Relaxed surfaces of InSbPd (F-43m)

Miller indices refer to the conventional cell with roughly a = 6.5 Å. A slab's termination, or an adsorbate's site, needn't be the most stable one. Unless it was free, the lattice is the bulk crystal's, which may come from another functional.

A (111) slab (4 In, 4 Pd and 4 Sb atoms), relaxed in r2SCAN+rVV10 with the first 6 atoms held:
12
Lattice="4.556 0 0 -2.278 3.9456 0 0 0 27.3599" pbc="T T F"
Sb 2.278 1.315 10.89
Pd 0 0 11.82
In 0 2.63 12.75
Sb 0 0 14.61
Pd 0 2.63 15.54
In 2.278 1.315 16.47
Sb 0 2.63 7.211
Pd 2.278 1.315 8.182
In 0 0 8.918
Sb 0 2.63 18.351
Pd 2.278 1.315 19.17
In 0 0 20.25

A (110) slab (7 In, 7 Pd and 7 Sb atoms), relaxed in r2SCAN+rVV10:
21
Lattice="4.556 0 0 0 6.4432 0 0 0 28.008" pbc="T T F"
Sb 0 3.289 7.137
In 0 6.418 7.105
Pd 2.278 1.66 7.367
Sb 2.278 6.42 9.436
In 2.278 3.276 9.45
Pd 0 4.794 9.545
Pd 2.278 1.596 11.698
In 0 6.436 11.728
Sb 0 3.186 11.761
In 2.278 3.202 14.004
Pd 0 4.824 14.004
Sb 2.278 6.419 14.004
Sb 0 3.186 16.247
Pd 2.278 1.596 16.31
In 0 6.436 16.28
Pd 0 4.794 18.463
In 2.278 3.276 18.558
Sb 2.278 6.42 18.572
Pd 2.278 1.66 20.641
Sb 0 3.289 20.871
In 0 6.418 20.903

A (210) slab (20 In, 20 Pd and 20 Sb atoms), relaxed in r2SCAN+rVV10:
60
Lattice="6.4432 0 0 0 14.4073 0 0 0 28.7473" pbc="T T F"
Pd 4.832 1.536 7.712
In 0.142 13.95 7.928
In 3.297 7.058 7.971
Sb 6.332 7.128 7.997
Sb 3.107 14.021 7.966
Pd 1.557 5.09 8.822
Pd 4.825 12.003 8.875
In 0.113 9.908 9.083
In 3.14 2.853 9.226
Sb 3.166 9.901 9.239
Sb 0.043 2.819 9.267
Pd 1.633 0.634 10.177
Pd 4.843 7.851 10.291
In 6.387 5.715 10.837
Sb 0.012 12.868 10.843
In 3.188 12.89 10.82
Sb 3.231 5.678 10.853
Pd 4.859 3.518 11.49
Pd 1.628 10.728 11.509
Sb 3.25 1.402 12.201
In 6.437 1.392 12.166
In 3.209 8.635 12.242
Sb 0.018 8.626 12.276
Pd 4.821 13.635 12.948
Pd 1.609 6.437 12.954
In 3.245 4.292 13.649
Sb 6.439 4.287 13.668
In 0.014 11.5 13.669
Sb 3.216 11.491 13.689
Pd 1.625 2.151 14.322
Pd 4.847 9.375 14.426
In 3.235 0.026 15.078
Sb 6.437 0.035 15.059
In 0.023 7.234 15.098
Sb 3.218 7.239 15.079
Pd 4.83 5.089 15.793
Pd 1.6 12.298 15.799
Sb 3.24 2.9 16.471
In 6.431 2.891 16.505
Sb 0.028 10.124 16.547
In 3.215 10.134 16.581
Pd 4.85 0.798 17.238
Pd 1.638 8.008 17.257
Sb 0.01 5.848 17.894
In 3.165 5.811 17.911
In 6.41 13.044 17.928
Sb 3.234 13.065 17.905
Pd 1.622 3.675 18.456
Pd 4.855 10.892 18.57
Sb 6.387 1.625 19.508
Sb 3.265 8.707 19.48
In 6.362 8.673 19.521
In 3.335 1.618 19.665
Pd 4.779 6.436 19.926
Pd 1.604 13.93 19.872
Sb 3.111 4.398 20.75
In 0.075 4.467 20.777
Sb 6.328 11.912 20.782
In 3.364 11.983 20.819
Pd 1.61 9.99 21.035

A (100) slab (10 In, 10 Pd and 10 Sb atoms), relaxed in r2SCAN+rVV10:
30
Lattice="6.4432 0 0 0 6.4432 0 0 0 30.4479" pbc="T T F"
Pd 1.611 4.832 7.931
Sb 3.323 0.09 8.822
In 6.298 0.144 8.781
In 3.366 3.077 8.781
Sb 6.342 3.131 8.822
Pd 1.611 1.611 10.528
Pd 4.832 4.832 10.551
In 0.014 3.23 12.016
In 3.207 6.435 12.016
Sb 3.206 3.229 12.066
Sb 0.016 6.435 12.066
Pd 4.832 1.611 13.609
Pd 1.611 4.832 13.661
Sb 3.233 0 15.224
In 6.431 0 15.224
In 3.233 3.222 15.224
Sb 6.432 3.222 15.224
Pd 1.611 1.611 16.787
Pd 4.832 4.832 16.839
Sb 0.016 0.008 18.382
In 3.207 0.009 18.432
In 0.014 3.213 18.432
Sb 3.206 3.214 18.382
Pd 4.832 1.611 19.897
Pd 1.611 4.832 19.92
Sb 6.342 3.312 21.626
Sb 3.323 6.353 21.626
In 3.366 3.366 21.667
In 6.298 6.299 21.667
Pd 1.611 1.611 22.516

A (331) slab (10 In, 10 Pd and 10 Sb atoms), relaxed in r2SCAN+rVV10 with the first 12 atoms held:
30
Lattice="4.556 0 0 2.278 9.9296 0 0 0 28.3825" pbc="T T F"
Sb 4.556 4.181 11.604
Pd 2.278 2.613 11.974
In 4.556 1.045 12.344
Sb 2.278 7.839 13.083
Pd 4.556 6.271 13.452
In 2.278 4.703 13.822
Sb 2.278 1.568 14.561
Pd 0 0 14.93
In 4.556 8.362 15.3
Sb 4.556 5.226 16.039
Pd 2.278 3.658 16.409
In 4.556 2.09 16.778
Sb 4.56 3.058 7.27
Pd 2.28 1.575 7.813
In 2.279 9.917 7.918
Sb 2.279 6.866 8.542
Pd 4.558 5.255 9.017
In 2.281 3.76 9.355
Sb 2.279 0.463 10.199
Pd 2.278 8.844 10.581
In 4.555 7.279 10.785
Sb 2.277 8.908 17.55
Pd 4.554 7.318 17.82
In 2.276 5.826 18.188
Sb 2.277 2.612 19.001
Pd 4.554 1.022 19.328
In 4.553 9.366 19.907
Sb 4.554 6.349 20.471
Pd 2.275 4.799 20.594
In 4.553 3.201 21.152

A (221) slab (10 In, 10 Pd and 10 Sb atoms), relaxed in r2SCAN+rVV10 with the first 10 atoms held:
30
Lattice="4.556 0 0 0 13.668 0 0 0 25.0786" pbc="T T F"
Pd 0 12.909 10.929
Sb 0 4.556 11.465
In 2.278 11.39 11.465
Pd 2.278 3.037 12.002
In 0 1.519 12.539
Sb 2.278 8.353 12.539
Pd 0 6.834 13.076
In 2.278 5.315 13.613
Sb 0 12.149 13.613
Pd 2.278 10.631 14.15
Sb 0 3.03 7.273
Pd 2.278 1.604 7.933
In 0 13.658 8.192
Sb 2.278 6.863 8.283
Pd 0 5.345 8.845
Sb 0 10.708 9.225
In 2.278 3.918 9.285
Pd 2.278 9.165 9.905
In 0 7.644 10.323
Sb 2.278 0.731 10.415
In 0 9.164 14.642
Sb 2.278 2.251 14.696
Pd 0 0.713 15.182
Sb 0 6.06 15.761
In 2.278 12.896 15.956
Pd 2.278 4.559 16.187
In 0 2.981 16.905
Sb 2.278 9.943 16.86
Pd 0 8.384 17.139
In 2.278 6.88 17.832

A (310) slab (11 In, 11 Pd and 11 Sb atoms), relaxed in r2SCAN+rVV10:
33
Lattice="6.4432 0 0 0 10.1875 0 0 0 24.5275" pbc="T T F"
In 0.058 9.998 7.256
Sb 3.067 10 7.259
Pd 1.659 4.633 7.795
In 3.403 2.664 8.021
Sb 6.365 2.751 8.115
Pd 4.763 8.223 8.399
In 6.389 6.123 9.121
Sb 3.245 6.114 9.179
Pd 1.632 0.914 9.44
Pd 4.832 4.057 10.249
Sb 0.016 9.079 10.318
In 3.179 9.121 10.338
In 6.439 2.075 11.214
Sb 3.243 2.055 11.256
Pd 1.622 7.061 11.288
Pd 4.859 0 12.264
In 3.256 5.094 12.264
Sb 6.437 5.094 12.264
Pd 1.622 3.127 13.24
Sb 3.243 8.133 13.272
In 6.439 8.113 13.313
Sb 0.016 1.109 14.209
In 3.179 1.067 14.189
Pd 4.832 6.131 14.278
Pd 1.632 9.273 15.088
Sb 3.245 4.073 15.348
In 6.389 4.065 15.406
Pd 4.763 1.965 16.129
Sb 6.365 7.437 16.413
In 3.403 7.523 16.506
Pd 1.659 5.555 16.732
In 0.058 0.19 17.272
Sb 3.067 0.187 17.268

A (211) slab (10 In, 10 Pd and 10 Sb atoms), relaxed in r2SCAN+rVV10 with the first 12 atoms held:
30
Lattice="4.556 0 0 0 11.1599 0 0 0 26.1768" pbc="T T F"
In 2.278 0 11.116
Sb 2.278 5.58 11.116
Pd 2.278 8.37 11.116
Sb 0 1.86 12.431
Pd 0 4.65 12.431
In 0 7.44 12.431
Pd 2.278 0.93 13.746
In 2.278 3.72 13.746
Sb 2.278 9.3 13.746
In 0 0 15.061
Sb 0 5.58 15.061
Pd 0 8.37 15.061
Sb 0 5.5 7.226
In 0 10.955 7.165
Pd 0 8.22 7.532
Sb 2.278 1.73 8.404
In 2.278 7.245 8.433
Pd 2.278 4.496 8.574
In 0 3.657 9.751
Pd 0 0.925 9.894
Sb 0 9.316 9.902
Sb 2.278 1.961 16.344
Pd 2.278 4.694 16.298
In 2.278 7.42 16.282
Pd 0 1.105 17.575
Sb 0 9.396 17.72
In 0 3.88 18.09
Pd 2.278 8.438 18.681
In 2.278 0.136 18.9
Sb 2.278 5.689 18.879

A (531) slab (10 In, 10 Pd and 10 Sb atoms), relaxed in r2SCAN+rVV10 with the first 12 atoms held:
30
Lattice="7.8912 0 0 -1.3152 7.7809 0 0 0 24.6864" pbc="T T F"
In 3.946 6.002 10.437
Pd 3.946 0.667 10.71
Sb 2.63 3.112 10.982
In 1.315 0.222 11.526
Pd 0 2.668 11.799
Sb 6.576 5.113 12.071
In 5.261 2.223 12.615
Pd 3.946 4.669 12.888
Sb 2.63 7.114 13.16
In 1.315 4.224 13.705
Pd 0 6.669 13.977
Sb 0 1.334 14.249
In 7.611 0.162 7.151
Sb 5.203 5.038 7.734
Pd 6.283 2.565 7.779
In 3.651 2.027 8.176
Pd 2.614 4.557 8.672
Sb 1.236 6.984 8.662
In 0.011 4.092 9.235
Pd 6.544 6.503 9.741
Sb 6.525 1.151 9.967
In 5.295 6.258 14.71
Pd 5.271 0.863 14.915
Sb 3.949 3.305 15.427
Pd 1.343 2.798 16.01
In 2.722 0.341 16.157
Sb 0.184 5.287 16.44
Pd 5.479 4.896 16.926
In 6.607 2.319 17.003
Sb 4.126 7.325 17.368

A (531) slab (10 In, 10 Pd and 10 Sb atoms), relaxed in r2SCAN+rVV10 with the first 12 atoms held:
30
Lattice="7.8912 0 0 -1.3152 7.7809 0 0 0 24.9587" pbc="T T F"
Pd 6.576 6.447 10.437
Sb 6.576 1.112 10.71
In 3.946 6.002 11.254
Pd 3.946 0.667 11.526
Sb 2.63 3.112 11.799
In 1.315 0.222 12.343
Pd 0 2.668 12.615
Sb 6.576 5.113 12.888
In 5.261 2.223 13.432
Pd 3.946 4.669 13.705
Sb 2.63 7.114 13.977
In 1.315 4.224 14.521
Pd 2.119 0.756 7.585
Sb 1.163 3.156 7.55
In 7.469 0.025 7.925
Pd 6.542 2.583 8.461
Sb 5.194 4.983 8.469
In 3.928 2.093 8.983
Pd 2.592 4.529 9.447
Sb 1.282 6.953 9.611
In -0.007 4.093 10.213
Pd 0.015 6.613 14.668
Sb 0.045 1.228 15.014
Pd 5.309 0.827 15.785
In 5.291 6.124 15.949
Sb 4.028 3.319 16.184
Pd 1.404 2.798 16.734
In 2.699 0.328 16.795
Sb 0.112 5.337 17.147
In 6.699 2.41 17.674

A (210) slab (10 In, 10 Pd and 10 Sb atoms), relaxed in r2SCAN+rVV10 with the first 12 atoms held:
30
Lattice="6.4432 0 0 -3.2216 7.2037 0 0 0 28.027" pbc="T T F"
Pd -1.611 3.602 11.492
In 0 1.441 12.213
Sb 3.222 1.441 12.213
Pd 1.611 6.483 12.933
Sb 0 4.322 13.653
In 3.222 4.322 13.653
Pd 1.611 2.161 14.374
Sb 0 0 15.094
In 3.222 0 15.094
Pd -1.611 5.043 15.814
In 0 2.881 16.535
Sb 3.222 2.881 16.535
Pd 4.784 1.639 7.634
In 3.334 6.879 7.884
Sb -0.192 6.956 7.91
Pd 1.521 5.008 8.81
Sb -0.007 2.808 9.274
In 3.126 2.853 9.254
Pd 1.603 0.68 10.193
Sb 3.199 5.724 10.808
In -0.063 5.764 10.818
Pd 4.853 0.783 17.243
Sb 0.019 5.835 17.895
In 3.173 5.8 17.952
Pd 1.601 3.644 18.53
Sb -0.041 1.533 19.514
In 3.317 1.557 19.683
Pd -1.611 6.581 19.896
Sb 3.181 4.438 20.731
In 0.065 4.522 20.777

A (211) slab (20 In, 20 Pd and 20 Sb atoms), relaxed in r2SCAN+rVV10 with the first 18 atoms held:
60
Lattice="4.556 0 0 0 22.3198 0 0 0 27.492" pbc="T T F"
Sb 0 1.86 12.431
Pd 0 4.65 12.431
In 0 7.44 12.431
Sb 0 13.02 12.431
Pd 0 15.81 12.431
In 0 18.6 12.431
Pd 2.278 0.93 13.746
In 2.278 3.72 13.746
Sb 2.278 9.3 13.746
Pd 2.278 12.09 13.746
In 2.278 14.88 13.746
Sb 2.278 20.46 13.746
In 0 0 15.061
Sb 0 5.58 15.061
Pd 0 8.37 15.061
In 0 11.16 15.061
Sb 0 16.74 15.061
Pd 0 19.53 15.061
In 0 22.118 7.16
Sb 0 16.686 7.295
Pd 0 19.397 7.548
Sb 2.278 1.749 8.333
In 2.278 7.231 8.432
In 2.278 18.412 8.472
Sb 2.278 12.899 8.559
Pd 2.278 4.458 8.733
Pd 2.278 15.658 8.65
Sb 0 9.163 9.722
In 0 14.709 9.736
In 0 3.655 9.757
Pd 0 0.916 9.868
Pd 0 11.966 9.892
Sb 0 20.475 9.917
In 2.278 0.049 11.079
In 2.278 11.077 11.067
Pd 2.278 19.521 11.143
Sb 2.278 5.553 11.154
Pd 2.278 8.334 11.189
Sb 2.278 16.721 11.157
Sb 2.278 1.962 16.343
Pd 2.278 4.704 16.318
In 2.278 7.445 16.339
Sb 2.278 13.005 16.332
Pd 2.278 15.844 16.372
In 2.278 18.619 16.373
Pd 0 1.156 17.589
Pd 0 12.123 17.57
In 0 14.833 17.561
Sb 0 9.356 17.745
Sb 0 20.648 17.67
In 0 3.938 18.055
Pd 2.278 8.539 18.77
Pd 2.278 19.646 18.837
Sb 2.278 5.755 18.9
In 2.278 0.24 19.039
Sb 2.278 16.783 19.037
In 2.278 11.292 19.284
Pd 0 15.794 19.979
Sb 0 13.068 20.166
In 0 18.662 20.159

A (311) slab (8 In, 8 Pd and 8 Sb atoms), relaxed in r2SCAN+rVV10 with the first 10 atoms held:
24
Lattice="4.556 0 0 -2.278 7.5553 0 0 0 28.9101" pbc="T T F"
Pd 0 5.495 11.541
Sb 0 2.747 12.027
In 2.278 4.808 12.998
Pd 2.278 2.061 13.484
Sb 0 6.868 13.969
In 0 1.374 14.941
Pd 2.278 6.182 15.426
Sb 2.278 3.434 15.912
In 0 5.495 16.883
Pd 0 2.747 17.369
In 2.278 7.339 7.156
Sb 2.278 1.935 8.033
Pd 2.278 4.683 7.962
In 0 4.013 9.077
Pd 0 1.329 9.669
Sb 2.278 6.171 10.15
In 2.278 0.698 11.009
Sb 0 0.007 17.805
In 2.278 2.063 18.781
Pd 0 6.917 19.178
Sb 0 4.214 19.835
Pd 2.278 3.57 20.974
In 2.278 6.416 20.965
Sb 2.278 0.802 21.56

A (511) slab (20 In, 20 Pd and 20 Sb atoms), relaxed in r2SCAN+rVV10 with the first 22 atoms held:
60
Lattice="9.112 0 0 -2.278 11.8368 0 0 0 26.7399" pbc="T T F"
In 0 8.768 11.2
In 4.556 8.768 11.2
Sb 2.278 10.96 11.82
Sb 6.834 10.96 11.82
Pd 0 6.138 12.13
Pd 4.556 6.138 12.13
In 2.278 1.315 12.44
In 6.834 1.315 12.44
Sb 0 3.507 13.06
Sb 4.556 3.507 13.06
Pd 0 10.522 13.37
Pd 4.556 10.522 13.37
In 2.278 5.699 13.68
In 6.834 5.699 13.68
Sb 0 7.891 14.3
Sb 4.556 7.891 14.3
Pd 2.278 3.069 14.61
Pd 6.834 3.069 14.61
In 2.278 10.083 14.92
In 6.834 10.083 14.92
Sb 2.278 0.438 15.54
Sb 6.834 0.438 15.54
In 2.24 7.205 7.482
In 6.862 7.256 7.481
Pd 4.557 11.831 7.985
Sb 4.554 9.239 8.084
Sb -0.005 9.432 8.118
In -2.004 11.742 8.645
Pd 2.272 4.753 8.709
Pd 6.851 4.808 8.672
In 2.008 11.736 8.651
Sb 2.28 2.113 9.214
Sb 6.836 2.205 9.333
Pd 2.264 9.149 9.779
Pd 6.843 9.167 9.785
In 4.57 4.314 9.944
In -0.005 4.304 9.973
Sb 2.279 6.552 10.643
Sb 6.837 6.567 10.64
Pd 0.026 1.716 10.962
Pd 4.533 1.728 10.962
Pd 2.318 7.484 15.763
Pd 6.807 7.524 15.788
In 0 2.601 16.117
In 4.555 2.55 16.115
Sb 2.273 4.892 16.796
Sb 6.826 4.934 16.773
Pd 0.049 0.008 17.012
Pd 2.205 11.784 17.072
In 4.556 7.089 17.489
In -0.003 7.206 17.463
Pd -0.068 9.976 17.808
Pd 4.56 4.417 18.016
Pd -0.016 4.509 17.992
Sb 2.425 9.193 18.064
Sb 6.538 9.292 18.153
In 4.565 11.701 18.665
In 2.234 0.586 18.881
Sb -0.218 2.064 19.138
Sb 4.74 1.993 19.152

A (331) slab (20 In, 20 Pd and 20 Sb atoms), relaxed in r2SCAN+rVV10 with the first 26 atoms held:
60
Lattice="9.112 0 0 2.278 9.9296 0 0 0 29.1216" pbc="T T F"
In 4.556 1.045 11.604
In 9.112 1.045 11.604
Sb 2.278 7.839 12.344
Sb 6.834 7.839 12.344
Pd 4.556 6.271 12.713
Pd 9.112 6.271 12.713
In 2.278 4.703 13.083
In 6.834 4.703 13.083
Sb 2.278 1.568 13.822
Sb 6.834 1.568 13.822
Pd 0 0 14.191
Pd 4.556 0 14.191
In 4.556 8.362 14.561
In 9.112 8.362 14.561
Sb 4.556 5.226 15.3
Sb 9.112 5.226 15.3
Pd 2.278 3.658 15.669
Pd 6.834 3.658 15.669
In 4.556 2.09 16.039
In 9.112 2.09 16.039
Sb 2.278 8.884 16.778
Sb 6.834 8.884 16.778
Pd 4.556 7.317 17.148
Pd 9.112 7.317 17.148
In 2.278 5.749 17.517
In 6.834 5.749 17.517
In 2.285 9.862 7.129
Sb 2.279 6.826 7.948
Sb 6.835 6.796 7.985
Pd 4.546 5.303 8.534
Pd 9.124 5.306 8.528
In 2.274 3.699 8.612
In 6.84 3.744 8.65
Sb 2.302 0.617 9.289
Sb 6.815 0.628 9.266
Pd 6.842 8.961 9.795
Pd 2.28 8.942 9.863
In 4.569 7.451 10.105
In 9.108 7.451 10.105
Sb 4.553 4.147 10.911
Sb 9.118 4.155 10.91
Pd 2.274 2.592 11.308
Pd 6.839 2.6 11.29
Sb 6.831 2.617 18.261
Sb 2.278 2.656 18.286
Pd 4.545 1.055 18.546
Pd 9.115 1.046 18.559
In 4.561 9.489 18.883
In 9.102 9.497 18.875
Sb 4.645 6.301 19.835
Sb 9.011 6.316 19.833
Pd 6.817 4.632 19.986
Pd 2.292 4.738 20.035
In 4.545 3.059 20.62
In 9.125 3.162 20.569
Sb 4.552 0.07 21.189
Sb 9.116 0.218 21.249
Pd 4.49 8.589 21.297
Pd 9.176 8.604 21.289
In 2.275 6.957 21.736

A (511) slab (10 In, 10 Pd and 10 Sb atoms), relaxed in r2SCAN+rVV10 with the first 10 atoms held:
30
Lattice="4.556 0 0 -2.278 11.8368 0 0 0 26.4299" pbc="T T F"
In 0 8.768 11.2
Sb 2.278 10.96 11.82
Pd 0 6.138 12.13
In 2.278 1.315 12.44
Sb 0 3.507 13.06
Pd 0 10.522 13.37
In 2.278 5.699 13.68
Sb 0 7.891 14.3
Pd 2.278 3.069 14.61
In 2.278 10.083 14.92
In 2.275 7.249 7.46
Pd 2.272 0.079 7.647
Sb -0.005 9.319 8.03
Pd 2.274 4.809 8.658
In 2.272 11.715 8.864
Sb 2.275 2.19 9.233
Pd 2.277 9.132 9.769
In -0.004 4.335 9.94
Sb 2.279 6.556 10.642
Pd 0 1.748 10.949
Sb 2.278 0.435 15.456
Pd 2.28 7.504 15.75
In 0 2.606 16.114
Sb 2.279 4.929 16.782
Pd 2.276 11.833 17.024
In 0.007 7.253 17.573
Pd 0.002 4.507 18
Sb 2.291 9.188 18.017
In 2.276 0.18 18.624
Sb 0 2.022 19.106
